LiTlS (P3m1)

This crystal was built from RbTlS (P3m1; itself a constructed crystal) by replacing Rb by Li.

How was it computed?
We optimised the atoms and lattice with plane-wave r2SCAN in VASP, keeping the symmetry. We then ran the hybrid HSE06 (VASP) on the result. For comparison we relaxed it with PBEsol (Quantum ESPRESSO) and the machine-learned potential PET-OMat-S.

Computing times, on virtual CPUs of a shared Intel Xeon server
Method | k-points | One run
r2SCAN (VASP) | 9×9×5 | not given
PBEsol (Quantum ESPRESSO) | 9×9×5 | 58 s on 1 CPU
SCAN+rVV10 (VASP) | 9×9×5 | not given
HSE06 (VASP) | 5×5×3 | not given
PET-OMat-S | n/a | under 1 s on 1 CPU
One run is the wall time to compute the 3-atom cell from scratch, at fixed geometry with those k-points, plus any analysis of its bands, orbitals and charges, which differs between methods. Semilocal runs correct the energies, forces and stresses of HSE06 (VASP) for a coarse k-mesh, and a single run's time leaves them out.

Spin-orbit coupling is left out of the properties listed below, though the crystal holds Tl. The formation energy's elemental references include the S8 molecule. The HSE06 k-mesh is coarse, which can put its gap about 0.05 eV off.

Where are the atoms?
The crystal is trigonal (P3m1). Its primitive cell in extended XYZ format, in Å:
3
Lattice="3.9773 0 0 -1.9886 3.4444 0 0 0 5.3592" pbc="T T T"
S 1.989 1.148 4.284
Li 0 0 4.926
Tl 0 2.296 2.451

Li has 3 S at 2.38 Å; Tl has 3 S at 2.94 Å.

What does the calculation predict?
Property | Method and value
Band gap (eV) | r2SCAN gives 1.62, HSE06 gives 1.88, PBEsol gives 0.80
Formation energy (eV/atom) | r2SCAN gives −0.886, PBEsol gives −0.738, PET-OMat-S gives −0.764
Volume per atom (Å³) | r2SCAN gives 24.47, PBEsol gives 22.66, PET-OMat-S gives 25.53
Mean static permittivity | PBEsol gives 15.6
Bulk modulus (GPa) | PBEsol gives 18, PET-OMat-S gives 15
Harmonic-mean electron mass (m_e) | PBEsol gives 0.448

In r2SCAN the gap is indirect; the valence edge is mainly S p and Tl s; the conduction edge is mainly Tl p and S p. Local-orbital PBEsol+D3(BJ) in the program SIESTA has no result, as its relaxation didn't settle in 14 steps.

What is known of its stability?
At 0 K, PBEsol finds no imaginary vibration at the zone centre.